Relaxed surfaces of Mn9Pt2B8 (I-4m2)

Miller indices refer to the conventional cell with roughly a = 3.0 Å, c = 40.2 Å. A slab's termination, or an adsorbate's site, needn't be the most stable one. Unless it was free, the lattice is the bulk crystal's, which may come from another functional.

A (001) slab with B8Mn8Pt2 beyond the crystal's formula (B16Mn17Pt4, net moment 35.7 μB), relaxed in r2SCAN:
37
Lattice="3.0081 0 0 0 3.0081 0 0 0 51.3127" pbc="T T F"
Pt 0 0 7.249
Mn 1.504 1.504 8.751
B 0 0 9.44
B 1.504 0 10.422
Mn 0 1.504 10.992
Mn 1.504 0 12.604
B 0 1.504 13.188
B 0 0 14.223
Mn 1.504 1.504 14.801
Mn 0 0 16.403
B 1.504 1.504 16.984
B 0 1.504 18.016
Mn 1.504 0 18.602
Mn 0 1.504 20.21
B 1.504 0 20.788
B 1.504 1.504 21.79
Mn 0 0 22.434
Pt 1.504 1.504 24.066
Mn 0 0 25.656
Pt 1.504 1.504 27.246
Mn 0 0 28.879
B 1.504 1.504 29.522
B 0 1.504 30.525
Mn 1.504 0 31.103
Mn 0 1.504 32.71
B 1.504 0 33.296
B 1.504 1.504 34.328
Mn 0 0 34.91
Mn 1.504 1.504 36.512
B 0 0 37.09
B 1.504 0 38.124
Mn 0 1.504 38.708
Mn 1.504 0 40.321
B 0 1.504 40.891
B 0 0 41.872
Mn 1.504 1.504 42.562
Pt 0 0 44.064

A (001) slab with B8Mn8 beyond the crystal's formula (B16Mn17Pt2, net moment 36.4 μB), relaxed in r2SCAN:
35
Lattice="3.0081 0 0 0 3.0081 0 0 0 48.0408" pbc="T T F"
Mn 0 0 7.1
B 1.504 1.504 7.759
B 0 1.504 8.764
Mn 1.504 0 9.36
Mn 0 1.504 10.97
B 1.504 0 11.555
B 1.504 1.504 12.587
Mn 0 0 13.168
Mn 1.504 1.504 14.77
B 0 0 15.35
B 1.504 0 16.382
Mn 0 1.504 16.968
Mn 1.504 0 18.576
B 0 1.504 19.153
B 0 0 20.155
Mn 1.504 1.504 20.798
Pt 0 0 22.43
Mn 1.504 1.504 24.02
Pt 0 0 25.61
Mn 1.504 1.504 27.242
B 0 0 27.886
B 1.504 0 28.888
Mn 0 1.504 29.465
Mn 1.504 0 31.073
B 0 1.504 31.659
B 0 0 32.691
Mn 1.504 1.504 33.271
Mn 0 0 34.872
B 1.504 1.504 35.454
B 0 1.504 36.486
Mn 1.504 0 37.071
Mn 0 1.504 38.681
B 1.504 0 39.277
B 1.504 1.504 40.282
Mn 0 0 40.941
